Relaxed surfaces of V4HC2 (P-3m1)

Miller indices refer to the conventional cell with roughly a = 2.9 Å, c = 18.4 Å. A slab's termination, or an adsorbate's site, needn't be the most stable one. Unless it was free, the lattice is the bulk crystal's, which may come from another functional.

A (0001) slab (4 C, 2 H and 8 V atoms), relaxed in r2SCAN:
14
Lattice="2.9014 0 0 -1.4507 2.5127 0 0 0 31.8059" pbc="T T F"
H 1.451 0.838 7.135
V 0 1.675 8.068
C 0 0 9.202
V 1.451 0.838 10.295
V 0 1.675 12.524
C 0 0 13.659
V 1.451 0.838 14.795
V 0 1.675 17.011
C 0 0 18.146
V 1.451 0.838 19.282
V 0 1.675 21.511
C 0 0 22.604
V 1.451 0.838 23.738
H 0 1.675 24.671

A (10-13) slab (20 C, 10 H and 40 V atoms), relaxed in r2SCAN:
70
Lattice="2.9014 0 0 1.4507 19.7999 0 0 0 26.2466" pbc="T T F"
C 1.451 13.918 7.583
H 1.451 5.835 7.671
V 2.902 15.227 7.659
V 2.902 12.623 8.065
C 2.902 8.86 8.192
V 1.451 10.196 8.155
V 2.902 4.826 8.446
C 1.451 3.452 8.517
V 1.451 7.527 8.611
V 2.902 2.186 9.048
H 2.902 6.503 9.03
C 1.451 18.169 9.234
V 2.902 19.522 9.203
V 2.902 16.821 9.633
V 1.451 14.33 9.701
C 2.902 12.944 10.015
H 2.901 4.861 10.181
V 2.902 9.204 10.31
V 1.451 11.569 10.316
C 1.451 7.87 10.598
V 1.451 3.85 10.659
V 2.902 6.5 10.925
C 2.901 2.443 10.994
V 1.45 1.09 11.331
H 1.451 5.481 11.401
V 1.451 18.5 11.353
C 2.902 17.119 11.634
V 2.902 13.351 11.976
V 1.45 15.751 11.95
C 1.451 11.98 12.31
H 1.451 3.855 12.485
V 1.451 8.213 12.593
V 2.901 10.617 12.618
C 2.902 6.883 12.928
V 2.901 2.819 12.994
C 1.45 1.438 13.318
V 1.451 5.502 13.253
V 2.902 17.504 13.629
V 2.901 0.108 13.654
H 2.902 4.466 13.761
C 1.451 16.141 13.936
V 1.451 12.37 14.296
V 2.901 14.769 14.271
C 2.901 11.002 14.613
H 2.901 2.84 14.845
V 2.902 7.231 14.916
V 1.45 9.621 14.893
V 1.45 1.821 15.322
C 1.451 5.878 15.252
C 2.901 0.451 15.649
V 2.901 4.471 15.587
V 1.451 16.552 15.931
V 2.9 18.917 15.937
H 1.451 3.459 16.065
C 2.901 15.177 16.232
V 1.45 13.791 16.545
V 2.901 11.3 16.614
V 2.901 8.599 17.044
C 1.45 9.952 17.013
H 1.45 1.818 17.217
V 1.451 6.135 17.199
V 2.901 0.794 17.635
C 2.901 4.869 17.73
V 1.451 3.495 17.801
V 1.45 17.925 18.092
C 2.901 19.261 18.055
V 2.901 15.498 18.182
H 2.901 2.486 18.576
V 2.901 12.894 18.588
C 1.45 14.203 18.664

A (10-12) slab (20 C, 10 H and 40 V atoms), relaxed in r2SCAN:
70
Lattice="2.9014 0 0 0 18.986 0 0 0 26.5026" pbc="T T F"
V 0 2.891 7.636
H 1.451 8.203 7.625
C 1.451 1.576 7.724
V 1.451 12.546 7.681
C 0 11.263 7.792
V 0 0.348 8.363
V 1.451 9.986 8.389
V 0 7.283 8.516
V 1.451 16.922 8.747
C 1.451 5.943 8.763
H 0 9.006 8.923
C 0 15.586 8.938
V 0 4.685 9.381
V 1.451 14.288 9.485
V 1.451 2.224 9.787
V 0 11.84 9.86
H 0 7.505 10.238
C 0 0.884 10.261
C 1.451 10.542 10.311
V 1.451 18.537 10.725
V 1.451 6.564 10.846
V 0 9.222 10.8
V 0 16.177 11.008
C 0 5.202 11.315
H 1.451 8.269 11.396
C 1.451 14.841 11.446
V 1.451 3.913 11.824
V 0 13.52 11.916
V 0 1.513 12.163
V 1.451 11.123 12.243
C 1.451 0.19 12.657
H 1.451 6.783 12.663
C 0 9.845 12.747
V 0 17.854 13.118
V 1.451 8.512 13.225
V 0 5.818 13.278
V 1.451 15.463 13.385
C 1.451 4.486 13.756
H 0 7.548 13.84
C 0 14.141 13.846
V 0 3.208 14.26
V 1.451 12.818 14.34
V 1.451 0.81 14.586
V 0 10.418 14.679
H 0 6.062 15.106
C 0 18.475 15.057
C 1.451 9.128 15.187
V 1.451 17.139 15.495
V 1.451 5.109 15.703
V 0 7.767 15.656
V 0 14.78 15.778
C 0 3.788 16.192
C 1.451 13.447 16.241
H 1.451 6.826 16.264
V 1.451 2.49 16.643
V 0 12.107 16.716
V 0 0.043 17.018
V 1.451 9.646 17.121
H 1.451 5.324 17.579
C 1.451 17.731 17.564
C 0 8.388 17.74
V 0 16.395 17.755
V 1.451 7.048 17.986
V 0 4.345 18.113
V 1.451 13.983 18.139
C 1.451 3.067 18.711
V 0 1.784 18.821
C 0 12.754 18.779
H 0 6.127 18.877
V 1.451 11.44 18.866

A (10-13) slab (20 C, 10 H and 40 V atoms), relaxed in r2SCAN with the first 26 atoms held:
70
Lattice="2.9014 0 0 1.4507 19.7999 0 0 0 25.904" pbc="T T F"
V 2.901 6.487 10.911
C 2.901 2.359 11.023
V 1.451 18.459 11.311
V 1.451 1.036 11.384
H 1.451 5.449 11.389
C 2.901 17.091 11.654
V 2.901 13.354 11.927
V 1.451 15.723 11.996
C 1.451 11.987 12.27
H 1.451 3.828 12.534
V 1.451 8.241 12.539
V 2.901 10.618 12.612
C 2.901 6.918 12.9
V 2.901 2.791 13.012
V 1.451 5.53 13.234
C 1.451 1.403 13.347
V 2.901 17.502 13.635
V 2.901 0.08 13.708
H 2.901 4.492 13.713
C 1.451 16.134 13.977
V 1.451 12.398 14.25
V 2.901 14.766 14.32
C 2.901 11.03 14.593
H 2.901 2.872 14.857
V 2.901 7.285 14.863
V 1.451 9.662 14.935
C 1.451 13.904 7.518
V 2.901 15.288 7.477
V 1.451 17.407 7.474
H 1.451 5.763 7.692
V 2.901 12.598 8.024
V 1.451 10.176 8.095
C 2.901 8.834 8.151
V 2.901 4.759 8.476
C 1.451 3.377 8.555
V 1.451 7.494 8.584
H 2.901 6.46 9.015
V 2.901 2.098 9.079
V 2.901 19.45 9.099
C 1.451 18.078 9.315
V 1.451 14.332 9.633
V 2.901 16.704 9.71
C 2.901 12.949 9.965
H 2.901 4.812 10.209
V 2.901 9.194 10.253
V 1.451 11.564 10.286
C 1.451 7.857 10.562
V 1.451 3.78 10.686
C 1.451 5.93 15.221
V 1.451 1.835 15.34
V 2.901 4.523 15.56
C 2.901 0.468 15.681
H 1.451 3.499 16.047
V 1.451 16.548 15.965
V 2.901 18.932 15.975
C 2.901 15.148 16.31
V 2.901 11.346 16.534
V 1.451 13.8 16.658
C 1.451 10.039 17.03
V 2.901 8.68 17.052
H 1.451 1.851 17.229
V 1.451 6.187 17.163
V 2.901 0.812 17.662
C 2.901 4.925 17.699
V 1.451 3.545 17.78
V 1.451 17.939 18.094
C 2.901 19.286 18.089
V 2.901 15.47 18.278
C 1.451 14.281 18.479
H 2.901 2.539 18.563

A (10-11) slab (20 C, 10 H and 40 V atoms), relaxed in r2SCAN:
70
Lattice="2.9014 0 0 1.4507 18.4805 0 0 0 27.7005" pbc="T T F"
V 2.901 12.499 7.661
C 1.451 11.238 7.926
H 2.901 8.189 8.143
V 2.901 16.955 8.26
C 1.451 15.682 8.513
V 2.901 10.051 8.682
V 1.451 2.955 8.809
C 2.901 1.676 9.074
V 1.451 7.387 9.141
V 2.901 14.464 9.226
H 1.451 9.147 9.334
C 2.901 6.089 9.552
V 1.451 0.464 9.801
V 1.451 12.081 9.904
V 1.451 4.92 10.325
C 2.901 10.852 10.517
V 1.451 16.538 10.486
H 1.451 7.828 10.823
V 2.901 2.527 11.047
C 2.901 15.263 11.097
V 1.451 9.603 11.166
V 2.901 6.97 11.543
C 1.451 1.246 11.663
V 1.451 14.018 11.725
H 2.901 8.732 11.873
C 1.451 5.677 12.181
V 1.451 18.473 12.29
V 2.901 11.678 12.356
V 2.901 4.456 12.841
V 2.901 16.139 12.928
C 1.451 10.474 13.016
H 2.901 7.42 13.317
V 1.451 2.11 13.49
C 1.451 14.887 13.568
V 2.901 9.212 13.655
V 1.451 6.535 14.046
C 2.901 0.86 14.133
V 2.901 13.638 14.21
H 1.451 8.327 14.384
C 2.901 5.273 14.684
V 2.901 18.089 14.772
V 1.451 11.291 14.859
V 1.451 4.069 15.344
V 1.451 15.755 15.41
C 2.901 10.07 15.52
H 1.451 7.015 15.827
V 2.901 1.729 15.976
C 2.901 14.501 16.037
V 1.451 8.778 16.158
V 2.901 6.145 16.535
C 1.451 0.485 16.603
V 1.451 13.221 16.654
H 2.901 7.92 16.878
C 1.451 4.896 17.184
V 1.451 17.69 17.215
V 2.901 10.827 17.375
V 2.901 3.666 17.797
V 2.901 15.284 17.9
C 1.451 9.658 18.149
H 2.901 6.601 18.366
V 1.451 1.284 18.474
V 2.901 8.36 18.56
C 1.451 14.072 18.627
V 2.901 12.792 18.891
V 1.451 5.696 19.019
C 2.901 0.065 19.187
V 2.901 17.273 19.441
H 1.451 7.559 19.557
C 2.901 4.51 19.774
V 1.451 3.249 20.04

A (10-10) slab (20 C, 10 H and 40 V atoms), relaxed in r2SCAN:
70
Lattice="2.9014 0 0 0 18.3089 0 0 0 26.2857" pbc="T T F"
H 0 9.798 7.138
V 0 8.036 7.52
V 0 3.597 7.595
V 0 13.003 7.572
V 0 17.392 7.626
C 1.451 6.803 7.916
C 1.451 2.364 8.014
C 1.451 11.811 8.003
C 1.451 16.164 8.047
V 0 10.616 8.779
V 0 1.26 8.895
V 0 5.74 8.862
V 0 15.06 8.932
H 0 8.795 9.035
H 1.451 9.813 9.703
V 1.451 7.975 9.778
V 1.451 3.473 9.86
V 1.451 12.776 9.877
V 1.451 17.285 9.891
C 0 2.288 10.635
C 0 6.756 10.585
C 0 11.651 10.638
C 0 16.103 10.67
V 1.451 1.134 11.423
V 1.451 5.641 11.401
H 1.451 8.671 11.44
V 1.451 10.494 11.42
V 1.451 14.951 11.455
V 0 3.401 12.322
V 0 7.873 12.295
H 0 9.702 12.294
V 0 12.705 12.362
V 0 17.216 12.362
C 1.451 2.249 13.127
C 1.451 6.714 13.115
C 1.451 11.595 13.171
C 1.451 16.06 13.159
V 0 1.093 13.924
V 0 5.604 13.924
H 0 8.606 13.992
V 0 10.436 13.991
V 0 14.908 13.963
V 1.451 3.358 14.831
H 1.451 9.638 14.846
V 1.451 7.815 14.866
V 1.451 12.668 14.885
V 1.451 17.175 14.863
C 0 2.206 15.615
C 0 6.658 15.648
C 0 11.552 15.701
C 0 16.02 15.65
V 1.451 1.024 16.395
V 1.451 5.533 16.409
V 1.451 14.835 16.426
V 1.451 10.334 16.507
H 1.451 8.496 16.582
H 0 9.514 17.25
V 0 3.248 17.353
V 0 12.568 17.424
V 0 17.049 17.39
V 0 7.693 17.507
C 1.451 2.145 18.239
C 1.451 6.498 18.283
C 1.451 15.945 18.272
C 1.451 11.506 18.369
V 0 0.917 18.659
V 0 5.306 18.713
V 0 14.712 18.691
V 0 10.273 18.765
H 0 8.511 19.147
